Relaxed point defects in HgMo2Te4 (P-3m1)

Each is one defect in a periodic cell, named by the atoms that it adds and removes. Nearby atoms may have rearranged, and its site needn't be the most stable one. Unless it was free, the lattice is the bulk crystal's, which may come from another functional.

One interstitial Te atom (Hg18Mo36Te73, charge +2), relaxed in r2SCAN+rVV10:
127
Lattice="10.6049 0 0 5.3024 9.1841 0 0 0 33.7405" pbc="T T T"
Hg 9.69 2.539 1.314
Hg 7.684 7.723 1.288
Hg 2.998 2.29 1.439
Hg 5.299 5.053 1.417
Hg 8.818 5.185 1.357
Hg 12.164 8.307 1.408
Te 15.684 8.975 1.363
Hg 6.215 2.023 1.469
Hg 12.491 5.272 1.468
Te 1.751 0.969 4.608
Te 5.277 0.971 4.617
Te 8.799 0.98 4.607
Te 3.531 4.037 4.613
Te 7.058 4.033 4.605
Te 10.61 4.033 4.6
Te 5.29 7.077 4.602
Te 8.84 7.101 4.61
Te 12.361 7.09 4.629
Mo 3.51 1.989 6.403
Mo 7.04 1.991 6.405
Mo 10.577 1.988 6.391
Mo 5.29 5.048 6.408
Mo 8.831 5.047 6.391
Mo 12.36 5.04 6.409
Mo 7.05 8.102 6.391
Mo 10.586 8.111 6.409
Mo 14.132 8.115 6.392
Te 1.739 0.966 8.189
Te 5.281 0.972 8.206
Te 8.819 0.973 8.194
Te 3.525 4.029 8.208
Te 7.066 4.036 8.198
Te 10.59 4.026 8.197
Te 5.291 7.095 8.198
Te 8.819 7.089 8.196
Te 12.366 7.094 8.199
Te 3.515 2.007 11.628
Te 7.051 2.008 11.628
Te 10.586 2.008 11.628
Te 5.285 5.069 11.627
Te 8.819 5.069 11.629
Te 12.353 5.069 11.628
Te 7.052 8.131 11.628
Te 10.586 8.13 11.628
Te 14.122 8.131 11.628
Mo 1.752 0.992 13.425
Mo 5.288 0.992 13.424
Mo 8.822 0.992 13.425
Mo 3.52 4.054 13.424
Mo 7.055 4.053 13.425
Mo 10.59 4.053 13.425
Mo 5.288 7.115 13.424
Mo 8.823 7.115 13.425
Mo 12.358 7.114 13.424
Te 3.516 2.009 15.214
Te 7.05 2.008 15.214
Te 10.585 2.008 15.215
Te 5.283 5.07 15.214
Te 8.818 5.069 15.215
Te 12.353 5.07 15.214
Te 7.05 8.131 15.215
Te 10.586 8.131 15.214
Te 14.121 8.131 15.214
Te 1.764 1.018 18.581
Te 5.299 1.018 18.581
Te 8.834 1.018 18.581
Te 3.532 4.078 18.581
Te 7.067 4.079 18.581
Te 10.601 4.078 18.581
Te 5.299 7.14 18.581
Te 8.834 7.14 18.581
Te 12.369 7.14 18.581
Mo 3.526 2.033 20.371
Mo 7.061 2.033 20.37
Mo 10.596 2.033 20.37
Mo 5.294 5.094 20.371
Mo 8.829 5.095 20.37
Mo 12.364 5.095 20.369
Mo 7.062 8.156 20.37
Mo 10.597 8.156 20.37
Mo 14.131 8.156 20.37
Te 1.762 1.016 22.166
Te 5.297 1.016 22.166
Te 8.832 1.016 22.166
Te 3.529 4.078 22.166
Te 7.065 4.077 22.166
Te 10.601 4.078 22.166
Te 5.297 7.139 22.166
Te 8.832 7.139 22.166
Te 12.368 7.139 22.165
Te 3.553 2.073 25.601
Te 7.089 2.076 25.611
Te 10.618 2.076 25.6
Te 5.33 5.137 25.604
Te 8.87 5.141 25.616
Te 12.395 5.138 25.618
Te 7.097 8.196 25.612
Te 10.637 8.195 25.606
Te 14.164 8.191 25.618
Mo 1.781 1.065 27.398
Mo 5.321 1.05 27.402
Mo 8.865 1.057 27.405
Mo 3.569 4.116 27.401
Mo 7.1 4.128 27.405
Mo 10.633 4.109 27.413
Mo 5.337 7.175 27.412
Mo 8.88 7.193 27.411
Mo 12.399 7.186 27.421
Te 3.546 2.07 29.186
Te 7.082 2.077 29.18
Te 10.617 2.067 29.203
Te 5.328 5.126 29.196
Te 8.868 5.143 29.196
Te 12.404 5.127 29.196
Te 7.1 8.21 29.192
Te 10.631 8.209 29.218
Te 14.176 8.196 29.201
Hg 6.523 6.621 32.249
Hg 4.817 2.47 32.35
Hg 7.837 3.996 32.28
Hg 7.699 1.087 32.426
Hg 11.056 3.284 32.402
Hg 3.484 4.983 32.383
Hg 10.984 6.181 32.43
Hg 1.856 0.778 32.517
Hg 14.331 7.796 32.628
Hg 9.85 8.708 32.837

One interstitial Te atom (Hg18Mo36Te73, charge -2), relaxed in r2SCAN+rVV10:
127
Lattice="10.6049 0 0 5.3024 9.1841 0 0 0 33.7405" pbc="T T T"
Hg 10.267 2.696 0.815
Hg 7.536 7.742 0.823
Hg 12.521 7.781 1.232
Hg 2.77 2.084 1.331
Hg 5.503 4.948 1.285
Hg 6.975 2.137 1.361
Hg 12.997 4.988 1.363
Hg 10.044 9.177 1.355
Hg 9.046 5.286 1.499
Te 15.635 9.016 1.623
Te 8.753 0.987 4.548
Te 10.569 4.037 4.542
Te 5.243 7.065 4.548
Te 8.798 7.111 4.547
Te 1.738 0.982 4.551
Te 5.258 0.997 4.593
Te 3.508 4.027 4.585
Te 7.02 4.039 4.571
Te 12.318 7.094 4.566
Mo 10.544 1.986 6.334
Mo 8.795 5.061 6.346
Mo 7.009 8.109 6.337
Mo 14.091 8.121 6.343
Mo 3.483 1.992 6.39
Mo 7.019 2.011 6.396
Mo 5.261 5.048 6.392
Mo 12.324 5.041 6.359
Mo 10.547 8.125 6.363
Te 1.698 0.965 8.142
Te 8.798 0.974 8.148
Te 10.556 4.029 8.139
Te 5.252 7.109 8.148
Te 8.784 7.103 8.142
Te 12.327 7.097 8.142
Te 5.254 0.976 8.176
Te 3.484 4.039 8.174
Te 7.042 4.054 8.177
Te 3.497 2.053 11.592
Te 7.033 2.055 11.592
Te 10.567 2.056 11.595
Te 5.265 5.117 11.593
Te 8.802 5.118 11.596
Te 12.333 5.117 11.593
Te 7.032 8.178 11.595
Te 10.567 8.175 11.592
Te 14.1 8.175 11.595
Mo 1.734 1.039 13.392
Mo 5.27 1.037 13.389
Mo 8.805 1.037 13.391
Mo 3.502 4.1 13.389
Mo 7.037 4.101 13.391
Mo 10.573 4.1 13.393
Mo 5.269 7.162 13.392
Mo 8.805 7.162 13.393
Mo 12.338 7.16 13.393
Te 3.499 2.059 15.185
Te 7.032 2.058 15.185
Te 10.567 2.058 15.187
Te 5.264 5.119 15.185
Te 8.801 5.12 15.187
Te 12.336 5.119 15.187
Te 7.033 8.182 15.187
Te 10.568 8.182 15.187
Te 14.102 8.18 15.187
Te 1.743 1.056 18.609
Te 5.277 1.058 18.609
Te 8.813 1.057 18.61
Te 3.509 4.117 18.609
Te 7.047 4.121 18.608
Te 10.582 4.121 18.609
Te 5.278 7.178 18.609
Te 8.813 7.182 18.609
Te 12.347 7.18 18.609
Mo 3.505 2.073 20.403
Mo 7.04 2.078 20.403
Mo 10.576 2.076 20.403
Mo 5.274 5.134 20.403
Mo 8.809 5.138 20.403
Mo 12.344 5.138 20.404
Mo 7.04 8.196 20.403
Mo 10.576 8.198 20.404
Mo 14.11 8.196 20.403
Te 1.741 1.057 22.198
Te 5.277 1.06 22.2
Te 8.812 1.058 22.197
Te 3.51 4.118 22.199
Te 7.047 4.122 22.2
Te 10.58 4.121 22.2
Te 5.277 7.179 22.198
Te 8.812 7.183 22.2
Te 12.348 7.182 22.2
Te 3.475 2.087 25.623
Te 7.029 2.102 25.625
Te 10.562 2.097 25.622
Te 5.267 5.153 25.622
Te 8.801 5.161 25.631
Te 12.335 5.155 25.615
Te 7.027 8.218 25.625
Te 10.565 8.223 25.616
Te 14.112 8.221 25.63
Mo 1.711 1.071 27.427
Mo 5.255 1.084 27.406
Mo 8.801 1.089 27.419
Mo 3.498 4.134 27.408
Mo 7.031 4.142 27.425
Mo 10.58 4.137 27.414
Mo 5.276 7.189 27.423
Mo 8.804 7.214 27.414
Mo 12.339 7.201 27.404
Te 3.474 2.085 29.213
Te 7.014 2.093 29.209
Te 10.553 2.105 29.236
Te 5.255 5.141 29.222
Te 8.809 5.165 29.209
Te 12.342 5.163 29.207
Te 7.034 8.208 29.235
Te 10.57 8.227 29.205
Te 14.101 8.218 29.196
Hg 6.993 5.981 32.226
Hg 1.262 0.814 32.338
Hg 5.162 1.175 32.292
Hg 8.188 3.314 32.284
Hg 8.243 0.365 32.432
Hg 3.797 3.831 32.351
Hg 11.393 4.58 32.461
Hg 4.194 6.955 32.496
Hg 10.09 7.249 32.546

One interstitial Te atom (Hg18Mo36Te73, charge +1, atomic moments summing to 0.7 μB), relaxed in r2SCAN+rVV10:
127
Lattice="10.6049 0 0 5.3024 9.1841 0 0 0 33.7405" pbc="T T T"
Hg 7.68 7.769 1.239
Hg 9.704 2.588 1.303
Hg 3.06 2.234 1.428
Hg 5.292 5.098 1.444
Hg 8.821 5.233 1.352
Hg 12.099 8.346 1.421
Te 15.677 9.023 1.4
Hg 6.328 2.127 1.495
Hg 12.563 5.293 1.481
Te 1.754 0.969 4.587
Te 5.27 0.966 4.598
Te 8.791 0.977 4.597
Te 3.529 4.027 4.603
Te 7.056 4.033 4.589
Te 10.607 4.027 4.577
Te 5.285 7.071 4.587
Te 8.838 7.097 4.589
Te 12.359 7.083 4.61
Mo 3.508 1.982 6.393
Mo 7.032 1.99 6.39
Mo 10.576 1.982 6.371
Mo 5.29 5.044 6.393
Mo 8.829 5.042 6.371
Mo 12.356 5.035 6.39
Mo 7.046 8.101 6.371
Mo 10.586 8.108 6.39
Mo 14.127 8.107 6.377
Te 1.735 0.96 8.174
Te 5.276 0.967 8.192
Te 8.814 0.969 8.175
Te 3.522 4.029 8.191
Te 7.065 4.035 8.183
Te 10.588 4.021 8.176
Te 5.289 7.093 8.181
Te 8.817 7.085 8.173
Te 12.362 7.089 8.18
Te 3.518 2.006 11.618
Te 7.055 2.006 11.616
Te 10.589 2.006 11.618
Te 5.287 5.068 11.617
Te 8.822 5.068 11.618
Te 12.356 5.068 11.618
Te 7.054 8.129 11.618
Te 10.589 8.128 11.617
Te 14.124 8.129 11.618
Mo 1.755 0.99 13.41
Mo 5.291 0.99 13.408
Mo 8.826 0.99 13.409
Mo 3.524 4.052 13.408
Mo 7.059 4.051 13.408
Mo 10.594 4.051 13.409
Mo 5.291 7.113 13.409
Mo 8.826 7.113 13.41
Mo 12.361 7.113 13.409
Te 3.52 2.007 15.202
Te 7.054 2.006 15.202
Te 10.589 2.006 15.203
Te 5.287 5.067 15.201
Te 8.822 5.068 15.202
Te 12.357 5.068 15.202
Te 7.054 8.129 15.203
Te 10.59 8.13 15.202
Te 14.124 8.129 15.202
Te 1.759 1.016 18.589
Te 5.294 1.016 18.589
Te 8.829 1.015 18.589
Te 3.527 4.077 18.589
Te 7.062 4.076 18.589
Te 10.597 4.076 18.589
Te 5.294 7.138 18.589
Te 8.829 7.138 18.589
Te 12.364 7.138 18.589
Mo 3.522 2.033 20.384
Mo 7.058 2.032 20.384
Mo 10.592 2.032 20.384
Mo 5.291 5.094 20.384
Mo 8.825 5.094 20.384
Mo 12.36 5.094 20.384
Mo 7.058 8.155 20.384
Mo 10.592 8.155 20.384
Mo 14.127 8.155 20.383
Te 1.759 1.016 22.176
Te 5.294 1.016 22.176
Te 8.829 1.016 22.176
Te 3.527 4.078 22.176
Te 7.062 4.078 22.176
Te 10.597 4.078 22.176
Te 5.294 7.14 22.175
Te 8.829 7.139 22.176
Te 12.365 7.139 22.176
Te 3.549 2.075 25.619
Te 7.088 2.079 25.625
Te 10.617 2.079 25.616
Te 5.328 5.14 25.62
Te 8.868 5.146 25.628
Te 12.393 5.14 25.633
Te 7.095 8.2 25.628
Te 10.632 8.2 25.621
Te 14.164 8.192 25.628
Mo 1.777 1.068 27.417
Mo 5.317 1.056 27.417
Mo 8.863 1.058 27.418
Mo 3.566 4.12 27.419
Mo 7.099 4.132 27.42
Mo 10.629 4.114 27.428
Mo 5.334 7.178 27.427
Mo 8.875 7.195 27.427
Mo 12.396 7.191 27.432
Te 3.541 2.073 29.206
Te 7.08 2.078 29.19
Te 10.61 2.07 29.222
Te 5.326 5.13 29.213
Te 8.866 5.147 29.214
Te 12.397 5.134 29.209
Te 7.096 8.212 29.211
Te 10.628 8.214 29.232
Te 14.172 8.198 29.213
Hg 4.85 2.443 32.341
Hg 7.856 3.933 32.299
Hg 6.54 6.577 32.265
Hg 7.653 0.996 32.422
Hg 11.104 3.324 32.437
Hg 3.456 4.934 32.386
Hg 1.816 0.774 32.497
Hg 10.989 6.202 32.465
Hg 14.375 7.76 32.632
Hg 9.802 8.701 32.841

One interstitial Te atom (Hg18Mo36Te73, charge -1, atomic moments summing to 0.7 μB), relaxed in r2SCAN+rVV10:
127
Lattice="10.6049 0 0 5.3024 9.1841 0 0 0 33.7405" pbc="T T T"
Hg 7.498 7.681 0.967
Hg 10.269 2.772 1.066
Hg 12.483 7.792 1.221
Hg 2.774 2.108 1.334
Hg 6.924 2.12 1.326
Hg 5.472 4.91 1.307
Hg 13.003 5.017 1.327
Hg 10.001 9.163 1.33
Hg 8.977 5.28 1.456
Te 15.677 9.124 1.515
Te 1.748 1.002 4.564
Te 5.264 1.008 4.593
Te 8.761 1.006 4.555
Te 3.511 4.045 4.585
Te 7.03 4.055 4.573
Te 10.577 4.059 4.559
Te 5.253 7.09 4.551
Te 8.807 7.124 4.558
Te 12.324 7.109 4.574
Mo 10.552 2.004 6.343
Mo 7.019 8.13 6.344
Mo 14.095 8.139 6.349
Mo 3.491 2.011 6.392
Mo 7.025 2.024 6.392
Mo 5.266 5.067 6.385
Mo 8.798 5.076 6.357
Mo 12.334 5.061 6.368
Mo 10.554 8.137 6.369
Te 10.563 4.045 8.149
Te 1.709 0.985 8.151
Te 5.263 0.989 8.179
Te 8.802 0.992 8.156
Te 3.495 4.058 8.178
Te 7.042 4.066 8.177
Te 5.259 7.125 8.151
Te 8.787 7.119 8.151
Te 12.334 7.116 8.151
Te 3.496 2.054 11.594
Te 7.034 2.056 11.594
Te 10.568 2.055 11.596
Te 5.266 5.118 11.594
Te 8.803 5.118 11.596
Te 12.333 5.116 11.594
Te 7.033 8.177 11.595
Te 10.568 8.177 11.594
Te 14.102 8.177 11.595
Mo 1.734 1.038 13.392
Mo 5.27 1.039 13.39
Mo 8.805 1.038 13.392
Mo 3.502 4.101 13.389
Mo 7.038 4.101 13.39
Mo 10.573 4.1 13.393
Mo 5.269 7.163 13.391
Mo 8.805 7.162 13.392
Mo 12.339 7.161 13.392
Te 3.499 2.058 15.184
Te 7.032 2.059 15.184
Te 10.567 2.058 15.186
Te 5.265 5.12 15.184
Te 8.8 5.119 15.186
Te 12.336 5.119 15.186
Te 7.033 8.181 15.186
Te 10.568 8.182 15.185
Te 14.102 8.18 15.186
Te 1.734 1.054 18.6
Te 5.269 1.054 18.601
Te 8.804 1.054 18.601
Te 3.501 4.115 18.601
Te 7.037 4.116 18.6
Te 10.572 4.115 18.6
Te 5.269 7.177 18.601
Te 8.805 7.177 18.601
Te 12.338 7.177 18.601
Mo 3.497 2.071 20.395
Mo 7.031 2.072 20.395
Mo 10.567 2.071 20.394
Mo 5.265 5.132 20.395
Mo 8.8 5.133 20.395
Mo 12.334 5.133 20.396
Mo 7.032 8.193 20.395
Mo 10.567 8.194 20.396
Mo 14.101 8.194 20.395
Te 1.733 1.053 22.191
Te 5.268 1.054 22.192
Te 8.803 1.054 22.19
Te 3.501 4.114 22.191
Te 7.036 4.116 22.191
Te 10.57 4.114 22.191
Te 5.268 7.175 22.191
Te 8.803 7.176 22.192
Te 12.338 7.176 22.192
Te 3.473 2.086 25.625
Te 7.025 2.097 25.622
Te 10.559 2.092 25.624
Te 5.262 5.149 25.623
Te 8.802 5.154 25.63
Te 12.329 5.152 25.618
Te 7.024 8.213 25.624
Te 10.559 8.218 25.616
Te 14.106 8.219 25.624
Mo 1.71 1.065 27.427
Mo 5.255 1.078 27.406
Mo 8.797 1.084 27.418
Mo 3.492 4.134 27.411
Mo 7.031 4.138 27.421
Mo 10.575 4.133 27.419
Mo 5.27 7.189 27.419
Mo 8.8 7.205 27.415
Mo 12.335 7.2 27.405
Te 3.475 2.084 29.208
Te 7.011 2.091 29.208
Te 10.552 2.095 29.237
Te 5.254 5.14 29.214
Te 8.805 5.159 29.211
Te 12.337 5.162 29.209
Te 7.028 8.202 29.232
Te 10.566 8.221 29.204
Te 14.099 8.214 29.195
Hg 1.476 0.855 32.304
Hg 5.157 1.14 32.254
Hg 8.271 3.268 32.288
Hg 3.834 3.826 32.335
Hg 6.979 5.913 32.263
Hg 8.229 0.336 32.434
Hg 11.368 4.423 32.45
Hg 4.22 6.959 32.491
Hg 10.135 7.189 32.537

Hg in place of one Mo atom (Hg19Mo35Te72, charge +2), loosely relaxed in r2SCAN+rVV10:
126
Lattice="10.6049 0 0 5.3024 9.1841 0 0 0 33.7405" pbc="T T T"
Hg 10.588 8.172 1.146
Hg 3.551 2.077 1.299
Hg 7.162 2.074 1.286
Hg 5.259 5.113 1.348
Hg 8.795 5.084 1.315
Hg 12.352 5.098 1.303
Hg 7.017 8.172 1.323
Hg 14.182 8.257 1.28
Hg 10.633 2.067 1.383
Te 5.323 0.948 4.224
Te 12.324 7.197 4.225
Te 8.892 7.169 4.344
Te 1.954 0.891 4.445
Te 10.597 4.318 4.439
Te 8.665 0.913 4.536
Te 3.449 4.027 4.493
Te 7.049 4.069 4.481
Te 5.283 7.122 4.479
Mo 3.787 1.898 6.232
Mo 6.78 1.962 6.247
Hg 10.575 2.028 6.236
Mo 5.245 5.065 6.247
Mo 12.389 5.389 6.23
Mo 13.931 7.936 6.247
Mo 10.645 8.184 6.231
Mo 8.76 5.272 6.256
Mo 7.18 8.004 6.253
Te 1.91 0.901 7.992
Te 8.64 0.895 7.97
Te 3.425 4.012 7.962
Te 7.052 4.062 8.01
Te 10.581 4.268 8.002
Te 5.283 7.128 8.013
Te 8.893 7.172 8.136
Te 5.299 0.934 8.235
Te 12.298 7.171 8.235
Te 3.536 2.044 11.55
Te 10.605 2.039 11.537
Te 5.301 5.099 11.543
Te 8.836 5.1 11.548
Te 7.069 8.16 11.549
Te 7.074 2.045 11.551
Te 12.378 5.099 11.552
Te 10.604 8.161 11.576
Te 14.148 8.163 11.552
Mo 1.77 1.026 13.342
Mo 5.309 1.03 13.349
Mo 8.848 1.027 13.345
Mo 3.543 4.087 13.348
Mo 7.072 4.088 13.345
Mo 10.611 4.082 13.342
Mo 5.309 7.141 13.346
Mo 12.384 7.145 13.349
Mo 8.838 7.143 13.351
Te 3.534 2.041 15.146
Te 7.073 2.043 15.146
Te 10.607 2.042 15.145
Te 5.304 5.102 15.148
Te 8.839 5.098 15.146
Te 12.373 5.1 15.146
Te 7.069 8.165 15.145
Te 10.606 8.164 15.147
Te 14.144 8.165 15.146
Te 1.773 1.022 18.66
Te 5.308 1.023 18.66
Te 8.843 1.023 18.66
Te 3.541 4.084 18.66
Te 7.076 4.084 18.66
Te 10.611 4.084 18.66
Te 5.308 7.145 18.66
Te 8.843 7.145 18.659
Te 12.378 7.145 18.66
Mo 3.537 2.039 20.456
Mo 7.072 2.039 20.457
Mo 10.607 2.039 20.457
Mo 5.305 5.101 20.456
Mo 8.84 5.101 20.456
Mo 12.375 5.101 20.456
Mo 7.073 8.162 20.456
Mo 10.607 8.162 20.456
Mo 14.142 8.162 20.456
Te 1.776 1.024 22.244
Te 5.311 1.024 22.244
Te 8.845 1.024 22.244
Te 3.543 4.086 22.244
Te 7.078 4.086 22.244
Te 10.613 4.086 22.244
Te 5.311 7.147 22.244
Te 8.846 7.147 22.244
Te 12.38 7.147 22.244
Te 3.547 2.046 25.673
Te 7.081 2.045 25.673
Te 10.616 2.046 25.673
Te 5.312 5.108 25.672
Te 8.848 5.108 25.673
Te 12.383 5.108 25.673
Te 7.08 8.168 25.674
Te 10.615 8.169 25.674
Te 14.15 8.169 25.673
Mo 1.784 1.03 27.463
Mo 5.319 1.03 27.464
Mo 8.854 1.031 27.462
Mo 3.551 4.091 27.463
Mo 7.085 4.093 27.462
Mo 10.62 4.092 27.463
Mo 5.318 7.153 27.462
Mo 8.853 7.153 27.464
Mo 12.388 7.154 27.463
Te 3.545 2.046 29.261
Te 7.082 2.047 29.259
Te 10.617 2.047 29.259
Te 5.313 5.108 29.26
Te 8.847 5.107 29.26
Te 12.382 5.107 29.259
Te 7.079 8.169 29.26
Te 10.615 8.168 29.261
Te 14.151 8.169 29.26
Hg 5.339 1.037 32.348
Hg 1.793 1.011 32.388
Hg 8.89 1.029 32.36
Hg 3.53 4.071 32.375
Hg 7.051 4.075 32.371
Hg 10.608 4.064 32.378
Hg 5.309 7.117 32.372
Hg 8.791 7.104 32.365
Hg 12.405 7.108 32.355

Hg in place of one Mo atom (Hg19Mo35Te72, charge -2, atomic moments summing to 1.7 μB), relaxed in r2SCAN+rVV10:
126
Lattice="10.6049 0 0 5.3024 9.1841 0 0 0 33.7405" pbc="T T T"
Hg 10.602 8.18 1.243
Hg 7.196 2.087 1.33
Hg 3.585 2.099 1.369
Hg 10.687 2.078 1.371
Hg 5.265 5.12 1.418
Hg 12.382 5.125 1.406
Hg 8.954 5.168 1.416
Hg 7.043 8.216 1.362
Hg 14.166 8.239 1.35
Te 5.298 0.943 4.271
Te 10.545 4.217 4.34
Te 12.337 7.211 4.33
Te 7.016 4.068 4.449
Te 8.828 7.194 4.387
Te 1.906 0.977 4.461
Te 8.67 1.038 4.491
Te 3.44 4.027 4.518
Te 5.271 7.168 4.512
Mo 6.783 1.98 6.244
Mo 5.258 5.078 6.24
Mo 8.77 5.223 6.179
Mo 12.288 5.292 6.186
Mo 10.62 8.186 6.243
Mo 3.755 1.888 6.255
Mo 7.161 8.089 6.284
Mo 13.967 8.067 6.274
Hg 10.618 1.491 6.428
Te 3.413 4.037 7.943
Te 10.552 4.057 7.876
Te 7.046 4.08 7.994
Te 5.266 7.127 8.027
Te 8.515 0.927 8.128
Te 8.87 7.089 8.092
Te 12.294 7.104 8.136
Te 2.056 0.876 8.208
Te 5.301 0.932 8.231
Te 3.54 2.04 11.511
Te 7.073 2.04 11.515
Te 10.606 2.031 11.5
Te 5.301 5.095 11.497
Te 8.84 5.09 11.499
Te 12.369 5.09 11.498
Te 7.07 8.145 11.506
Te 10.602 8.152 11.518
Te 14.141 8.156 11.504
Mo 1.776 1.011 13.302
Mo 5.308 1.019 13.311
Mo 8.843 1.015 13.308
Mo 3.537 4.082 13.31
Mo 7.074 4.083 13.31
Mo 10.608 4.078 13.306
Mo 5.304 7.137 13.308
Mo 8.839 7.131 13.312
Mo 12.379 7.135 13.306
Te 3.534 2.034 15.1
Te 7.072 2.035 15.102
Te 10.609 2.032 15.099
Te 5.301 5.096 15.102
Te 8.839 5.091 15.105
Te 12.37 5.094 15.102
Te 7.069 8.156 15.1
Te 10.606 8.155 15.1
Te 14.138 8.156 15.101
Te 1.771 1.021 18.621
Te 5.304 1.02 18.621
Te 8.839 1.02 18.621
Te 3.535 4.081 18.621
Te 7.071 4.081 18.622
Te 10.607 4.082 18.622
Te 5.303 7.143 18.622
Te 8.839 7.144 18.621
Te 12.373 7.143 18.621
Mo 3.533 2.038 20.421
Mo 7.068 2.036 20.421
Mo 10.603 2.036 20.421
Mo 5.299 5.098 20.421
Mo 8.835 5.1 20.421
Mo 12.37 5.099 20.421
Mo 7.068 8.161 20.421
Mo 10.602 8.16 20.421
Mo 14.136 8.161 20.421
Te 1.771 1.021 22.219
Te 5.304 1.02 22.22
Te 8.839 1.021 22.219
Te 3.536 4.082 22.22
Te 7.072 4.082 22.218
Te 10.607 4.082 22.219
Te 5.304 7.143 22.218
Te 8.84 7.144 22.219
Te 12.374 7.144 22.22
Te 7.086 2.05 25.693
Te 3.552 2.05 25.692
Te 10.622 2.052 25.693
Te 5.319 5.113 25.693
Te 8.854 5.114 25.692
Te 12.389 5.113 25.693
Te 7.087 8.173 25.693
Te 10.621 8.175 25.695
Te 14.155 8.174 25.694
Mo 1.79 1.033 27.487
Mo 5.323 1.037 27.489
Mo 8.858 1.035 27.488
Mo 3.556 4.095 27.487
Mo 7.092 4.095 27.486
Mo 10.626 4.098 27.487
Mo 5.323 7.159 27.487
Mo 8.857 7.157 27.489
Mo 12.393 7.157 27.489
Te 3.551 2.052 29.29
Te 7.088 2.052 29.291
Te 10.623 2.052 29.288
Te 5.319 5.111 29.29
Te 8.853 5.111 29.29
Te 12.389 5.111 29.29
Te 7.084 8.173 29.292
Te 10.62 8.174 29.292
Te 14.156 8.174 29.291
Hg 1.821 1.013 32.417
Hg 5.341 1.05 32.394
Hg 8.883 1.011 32.402
Hg 10.623 4.08 32.425
Hg 5.289 7.106 32.438
Hg 8.77 7.076 32.444
Hg 12.376 7.121 32.4
Hg 3.538 4.087 32.46
Hg 7.088 4.117 32.478

Hg in place of one Mo atom (Hg19Mo35Te72, charge -4), relaxed in r2SCAN+rVV10:
126
Lattice="10.6049 0 0 5.3024 9.1841 0 0 0 33.7405" pbc="T T T"
Hg 10.636 8.197 1.304
Hg 3.565 2.072 1.401
Hg 7.124 2.055 1.377
Hg 10.647 2.084 1.398
Hg 5.3 5.105 1.41
Hg 8.883 5.126 1.388
Hg 12.395 5.14 1.409
Hg 7.099 8.209 1.382
Hg 14.167 8.226 1.375
Te 5.323 0.963 4.325
Te 12.339 7.188 4.331
Te 1.9 0.898 4.405
Te 10.57 4.259 4.395
Te 8.86 7.16 4.392
Te 8.721 0.951 4.483
Te 3.439 4.021 4.525
Te 7.063 4.064 4.489
Te 5.288 7.131 4.488
Mo 3.708 1.88 6.239
Mo 6.867 1.973 6.247
Mo 5.265 5.071 6.248
Mo 12.323 5.322 6.237
Mo 13.995 8.014 6.25
Hg 10.649 2.041 6.296
Mo 8.786 5.241 6.25
Mo 7.161 8.04 6.258
Mo 10.625 8.172 6.254
Te 3.427 4.016 7.963
Te 7.058 4.068 8.017
Te 5.288 7.119 8.025
Te 1.931 0.878 8.11
Te 8.676 0.924 8.063
Te 10.569 4.281 8.099
Te 8.858 7.148 8.118
Te 5.309 0.966 8.172
Te 12.336 7.168 8.164
Te 3.537 2.043 11.497
Te 7.077 2.041 11.499
Te 10.607 2.041 11.502
Te 5.303 5.102 11.496
Te 8.835 5.103 11.496
Te 12.377 5.102 11.498
Te 7.071 8.159 11.498
Te 10.606 8.164 11.517
Te 14.144 8.168 11.498
Mo 1.782 1.019 13.3
Mo 5.308 1.035 13.304
Mo 8.839 1.021 13.304
Mo 3.537 4.082 13.307
Mo 7.078 4.084 13.306
Mo 10.609 4.096 13.3
Mo 5.307 7.149 13.306
Mo 8.837 7.14 13.307
Mo 12.388 7.142 13.305
Te 3.535 2.041 15.102
Te 7.074 2.041 15.103
Te 10.61 2.043 15.094
Te 5.304 5.102 15.096
Te 8.839 5.1 15.101
Te 12.374 5.101 15.101
Te 7.071 8.164 15.1
Te 10.609 8.165 15.094
Te 14.143 8.165 15.103
Te 1.762 1.017 18.621
Te 5.3 1.019 18.622
Te 8.834 1.018 18.617
Te 3.531 4.079 18.62
Te 7.066 4.079 18.619
Te 10.599 4.077 18.622
Te 5.298 7.14 18.62
Te 8.831 7.139 18.62
Te 12.369 7.141 18.622
Mo 3.525 2.036 20.421
Mo 7.065 2.036 20.421
Mo 10.595 2.033 20.422
Mo 5.294 5.095 20.421
Mo 8.828 5.097 20.422
Mo 12.363 5.095 20.422
Mo 7.062 8.159 20.422
Mo 10.594 8.158 20.421
Mo 14.132 8.163 20.421
Te 1.762 1.016 22.223
Te 5.3 1.019 22.221
Te 8.833 1.018 22.227
Te 3.532 4.079 22.222
Te 7.065 4.079 22.225
Te 10.599 4.077 22.223
Te 5.297 7.14 22.224
Te 8.831 7.139 22.224
Te 12.369 7.141 22.221
Te 3.545 2.049 25.676
Te 7.083 2.046 25.671
Te 10.616 2.048 25.681
Te 5.316 5.111 25.677
Te 8.847 5.11 25.679
Te 12.385 5.109 25.675
Te 7.079 8.169 25.675
Te 10.617 8.172 25.68
Te 14.149 8.172 25.672
Mo 1.786 1.024 27.479
Mo 5.318 1.036 27.476
Mo 8.848 1.027 27.477
Mo 3.548 4.09 27.476
Mo 7.087 4.083 27.476
Mo 10.622 4.096 27.479
Mo 12.392 7.15 27.476
Mo 5.314 7.16 27.476
Mo 8.849 7.155 27.479
Te 3.544 2.049 29.278
Te 7.082 2.046 29.28
Te 10.615 2.046 29.277
Te 5.315 5.11 29.277
Te 8.843 5.108 29.278
Te 12.385 5.107 29.278
Te 7.077 8.167 29.282
Te 10.616 8.171 29.275
Te 14.149 8.171 29.281
Hg 1.785 1.008 32.433
Hg 5.305 1.016 32.398
Hg 8.849 1.016 32.417
Hg 10.617 4.081 32.428
Hg 8.799 7.106 32.439
Hg 12.376 7.127 32.402
Hg 3.522 4.061 32.46
Hg 7.06 4.062 32.455
Hg 5.289 7.12 32.458
